Relaxed structures: F-43m AlP(110) on P21 Te2O5(001)

5 cells of AlP(110) on 4 of Te2O5(001), with [001] along [100]; the film is strained by −1.7% and −3.1% in the plane and +1.4% along its normal. The learned potential PET-MAD placed the film on the substrate, for up to three pairs of terminations. DFT then relaxed up to 6 Å on each side of the interface, with the rest of the substrate held and the rest of the film rigid, and the same atoms of each slab alone.

The interface (50 Al, 120 O, 50 P and 48 Te atoms), relaxed in r2SCAN+rVV10:
268
Lattice="0 5.3706 0 -18.7231 0 0 0 0 56" pbc="T T F"
O -16.961 0.84 6.986
O -12.28 0.84 6.986
O -7.599 0.84 6.986
O -2.918 0.84 6.986
Te -18.451 1.297 7.872
Te -13.77 1.297 7.872
Te -9.09 1.297 7.872
Te -4.409 1.297 7.872
O -17.772 2.681 9.099
O -13.092 2.681 9.099
O -8.411 2.681 9.099
O -3.73 2.681 9.099
O -18.301 5.297 9.253
O -13.62 5.297 9.253
O -8.939 5.297 9.253
O -4.258 5.297 9.253
O -15.724 1.237 10.071
O -11.043 1.237 10.071
O -6.363 1.237 10.071
O -1.682 1.237 10.071
O -15.654 3.908 10.108
O -10.973 3.908 10.108
O -6.292 3.908 10.108
O -1.611 3.908 10.108
Te -16.894 2.623 10.783
Te -12.213 2.623 10.783
Te -7.532 2.623 10.783
Te -2.852 2.623 10.783
Te -14.571 5.284 10.931
Te -9.89 5.284 10.931
Te -5.209 5.284 10.931
Te -0.529 5.284 10.931
O -18.047 1.296 11.628
O -13.367 1.296 11.628
O -8.686 1.296 11.628
O -4.005 1.296 11.628
O -17.99 3.983 11.603
O -13.309 3.983 11.603
O -8.628 3.983 11.603
O -3.947 3.983 11.603
O -15.928 2.541 12.443
O -11.248 2.541 12.443
O -6.567 2.541 12.443
O -1.886 2.541 12.443
O -15.398 5.239 12.624
O -10.717 5.239 12.624
O -6.036 5.239 12.624
O -1.356 5.239 12.624
Te -16.373 1.25 13.804
Te -11.693 1.25 13.804
Te -7.012 1.25 13.804
Te -2.331 1.25 13.804
O -14.731 1.565 14.64
O -10.05 1.565 14.64
O -5.369 1.565 14.64
O -0.688 1.565 14.64
O -17.071 2.97 14.738
O -12.39 2.97 14.738
O -7.709 2.97 14.738
O -3.029 2.97 14.738
Te -18.714 3.286 15.574
Te -14.033 3.286 15.574
Te -9.352 3.286 15.574
Te -4.672 3.286 15.574
O -17.738 4.667 16.754
O -13.058 4.667 16.754
O -8.377 4.667 16.754
O -3.696 4.667 16.754
O -18.285 2.013 16.937
O -13.604 2.013 16.937
O -8.923 2.013 16.937
O -4.242 2.013 16.937
O -15.659 3.296 17.737
O -10.978 3.296 17.737
O -6.297 3.296 17.737
O -1.616 3.296 17.737
O -15.672 0.617 17.775
O -10.992 0.617 17.775
O -6.311 0.617 17.775
O -1.63 0.617 17.775
Te -16.887 4.66 18.406
Te -12.207 4.66 18.406
Te -7.526 4.66 18.406
Te -2.845 4.66 18.406
Te -14.547 1.944 18.599
Te -9.866 1.944 18.599
Te -5.186 1.944 18.599
Te -0.505 1.944 18.599
O -18.013 0.617 19.23
O -13.332 0.617 19.23
O -8.651 0.617 19.23
O -3.97 0.617 19.23
O -17.999 3.308 19.268
O -13.318 3.308 19.268
O -8.637 3.308 19.268
O -3.957 3.308 19.268
O -15.944 4.591 20.069
O -11.264 4.591 20.069
O -6.583 4.591 20.069
O -1.902 4.591 20.069
O -15.398 1.937 20.252
O -10.717 1.937 20.252
O -6.036 1.937 20.252
O -1.356 1.937 20.252
Te -16.373 3.318 21.431
Te -11.693 3.318 21.431
Te -7.012 3.318 21.431
Te -2.331 3.318 21.431
O -14.731 3.634 22.267
O -10.05 3.634 22.267
O -5.369 3.634 22.267
O -0.688 3.634 22.267
O -17.071 5.039 22.365
O -12.39 5.039 22.365
O -7.709 5.039 22.365
O -3.029 5.039 22.365
Te -18.714 5.354 23.201
Te -14.033 5.354 23.201
Te -9.352 5.354 23.201
Te -4.672 5.354 23.201
O -17.806 1.351 24.415
O -13.068 1.368 24.385
O -8.404 1.319 24.501
O -3.748 1.327 24.456
O -18.297 4.041 24.533
O -13.627 4.052 24.533
O -4.296 4.046 24.565
O -8.97 4.069 24.589
O -15.796 5.255 25.304
O -1.688 5.278 25.35
O -15.692 2.595 25.351
O -11.001 2.645 25.445
O -1.663 2.623 25.393
O -11.067 5.306 25.42
O -6.367 2.649 25.521
O -6.359 5.309 25.473
Te -16.931 1.302 26.064
Te -12.261 1.347 26.069
Te -2.866 1.292 26.11
Te -7.582 1.296 26.195
Te -14.635 3.967 26.153
Te -0.539 3.955 26.174
Te -9.907 3.994 26.273
Te -5.2 3.972 26.254
O -13.538 0.033 26.808
O -18.023 2.681 26.861
O -13.373 2.737 26.854
O -3.978 2.658 26.914
O -18.1 5.327 26.88
O -8.709 2.675 26.962
O -8.742 5.335 27.025
O -3.988 5.307 26.953
O -15.998 1.196 27.681
O -1.869 1.217 27.703
O -11.509 1.194 27.783
O -6.611 1.265 27.833
O -15.464 3.863 27.885
O -1.353 3.869 27.91
O -10.831 3.903 27.956
O -5.991 3.954 28.02
Te -12.142 4.987 28.909
Te -16.462 5.067 29.021
Te -2.066 5.151 29.152
Te -6.462 5.286 29.329
O -0.426 0.411 29.827
O -4.771 0.635 29.765
O -14.953 0.341 29.93
O -11.004 0.372 30.146
P -16.912 2.977 30.942
Al -4.146 1.74 31.04
P -13.091 3.028 31.006
P -2.11 3.019 30.951
P -9.511 3.239 30.975
Al -0.179 1.679 31.068
P -5.866 3.272 31.123
Al -14.966 1.649 31.153
Al -11.209 1.692 31.314
Al -7.764 2.09 31.679
P -0.135 0.332 33.032
P -3.864 0.439 33.028
Al -16.971 4.278 32.988
Al -13.217 4.278 33.021
Al -2.037 4.315 32.996
P -15.098 0.315 33.101
Al -9.553 4.314 33.058
P -11.382 0.346 33.219
P -7.649 0.346 33.174
Al -5.72 4.425 33.167
Al -0.135 1.625 35.027
P -16.998 3.032 35.021
P -2.001 3.058 35.016
Al -15.123 1.629 35.051
Al -11.392 1.673 35.112
Al -7.651 1.684 35.114
Al -3.858 1.663 35.057
P -13.267 3.041 35.052
P -5.746 3.037 35.064
P -9.509 3.055 35.066
P -15.121 0.346 37.024
P -11.376 0.346 37.024
P -7.631 0.346 37.024
P -3.887 0.346 37.024
P -0.142 0.346 37.024
Al -16.993 4.336 37.025
Al -13.248 4.336 37.025
Al -9.504 4.336 37.025
Al -5.759 4.336 37.025
Al -2.014 4.336 37.025
Al -15.121 1.651 38.983
Al -11.376 1.651 38.983
Al -7.631 1.651 38.983
Al -3.887 1.651 38.983
Al -0.142 1.651 38.983
P -16.993 3.031 38.983
P -13.248 3.031 38.983
P -9.504 3.031 38.983
P -5.759 3.031 38.983
P -2.014 3.031 38.983
P -15.121 0.346 40.942
P -11.376 0.346 40.942
P -7.631 0.346 40.942
P -3.887 0.346 40.942
P -0.142 0.346 40.942
Al -16.993 4.336 40.942
Al -13.248 4.336 40.942
Al -9.504 4.336 40.942
Al -5.759 4.336 40.942
Al -2.014 4.336 40.942
Al -15.121 1.651 42.901
Al -11.376 1.651 42.901
Al -7.631 1.651 42.901
Al -3.887 1.651 42.901
Al -0.142 1.651 42.901
P -16.993 3.031 42.9
P -13.248 3.031 42.9
P -9.504 3.031 42.9
P -5.759 3.031 42.9
P -2.014 3.031 42.9
Al -16.992 4.355 44.831
Al -13.247 4.355 44.831
Al -9.503 4.355 44.831
Al -5.758 4.355 44.831
Al -2.014 4.355 44.831
P -15.121 0.372 44.877
P -11.376 0.372 44.877
P -7.631 0.372 44.877
P -3.887 0.372 44.877
P -0.142 0.372 44.877
P -16.996 3.028 46.782
P -13.251 3.028 46.782
P -9.507 3.028 46.782
P -5.762 3.028 46.782
P -2.017 3.028 46.782
Al -15.122 1.642 46.903
Al -11.377 1.642 46.903
Al -7.633 1.642 46.903
Al -3.888 1.642 46.903
Al -0.144 1.642 46.903
Al -16.998 4.743 48.333
Al -13.253 4.743 48.333
Al -9.508 4.743 48.333
Al -5.764 4.743 48.333
Al -2.019 4.743 48.333
P -15.126 0.505 48.97
P -11.381 0.505 48.97
P -7.637 0.505 48.97
P -3.892 0.505 48.97
P -0.148 0.505 48.97

The strained slab of F-43m AlP(110) alone (50 Al and 50 P atoms), relaxed in r2SCAN+rVV10:
100
Lattice="0 5.3706 0 -18.7231 0 0 0 0 32" pbc="T T F"
P -17.04 3.165 6.969
P -13.295 3.165 6.969
P -9.55 3.166 6.968
P -5.806 3.166 6.968
P -2.062 3.166 6.968
Al -15.168 2.019 7.601
Al -11.422 2.018 7.6
Al -7.678 2.018 7.6
Al -3.934 2.018 7.6
Al -0.19 2.019 7.6
Al -17.039 4.29 9.045
Al -13.294 4.29 9.045
Al -9.55 4.29 9.044
Al -5.805 4.29 9.044
Al -2.061 4.29 9.044
P -15.167 0.31 9.165
P -11.422 0.31 9.164
P -7.678 0.31 9.164
P -3.933 0.31 9.164
P -0.189 0.31 9.164
Al -15.167 1.633 11.125
Al -11.422 1.633 11.124
Al -7.678 1.633 11.124
Al -3.933 1.633 11.124
Al -0.189 1.633 11.124
P -17.04 3.028 11.075
P -13.295 3.028 11.075
P -9.55 3.028 11.074
P -5.806 3.028 11.074
P -2.061 3.028 11.074
P -15.168 0.313 13.063
P -11.423 0.313 13.063
P -7.678 0.313 13.063
P -3.934 0.313 13.063
P -0.189 0.313 13.063
Al -17.04 4.303 13.063
Al -13.295 4.303 13.063
Al -9.551 4.303 13.063
Al -5.806 4.303 13.063
Al -2.062 4.303 13.063
Al -15.168 1.618 15.022
Al -11.423 1.618 15.022
Al -7.678 1.618 15.022
Al -3.934 1.618 15.022
Al -0.189 1.618 15.022
P -17.04 2.998 15.021
P -13.295 2.998 15.021
P -9.551 2.998 15.021
P -5.806 2.998 15.021
P -2.062 2.998 15.021
P -15.168 0.313 16.98
P -11.423 0.313 16.98
P -7.678 0.313 16.98
P -3.934 0.313 16.98
P -0.189 0.313 16.98
Al -17.04 4.303 16.98
Al -13.295 4.303 16.98
Al -9.551 4.303 16.98
Al -5.806 4.303 16.98
Al -2.062 4.303 16.98
Al -15.168 1.618 18.939
Al -11.423 1.618 18.939
Al -7.678 1.618 18.939
Al -3.934 1.618 18.939
Al -0.189 1.618 18.939
P -17.04 2.998 18.939
P -13.295 2.998 18.939
P -9.551 2.998 18.939
P -5.806 2.998 18.939
P -2.062 2.998 18.939
P -15.168 0.34 20.916
P -11.423 0.34 20.916
P -7.679 0.34 20.916
P -3.934 0.34 20.916
P -0.189 0.34 20.916
Al -17.039 4.322 20.869
Al -13.295 4.322 20.869
Al -9.55 4.322 20.869
Al -5.805 4.322 20.869
Al -2.061 4.322 20.869
P -17.043 2.995 22.82
P -13.298 2.995 22.82
P -9.554 2.995 22.82
P -5.809 2.995 22.82
P -2.064 2.995 22.82
Al -15.169 1.609 22.941
Al -11.425 1.609 22.941
Al -7.68 1.609 22.941
Al -3.935 1.609 22.941
Al -0.191 1.609 22.941
Al -17.045 4.71 24.372
Al -13.3 4.71 24.372
Al -9.556 4.71 24.372
Al -5.811 4.71 24.372
Al -2.066 4.71 24.372
P -15.173 0.472 25.009
P -11.429 0.472 25.009
P -7.684 0.472 25.009
P -3.939 0.472 25.009
P -0.195 0.472 25.009
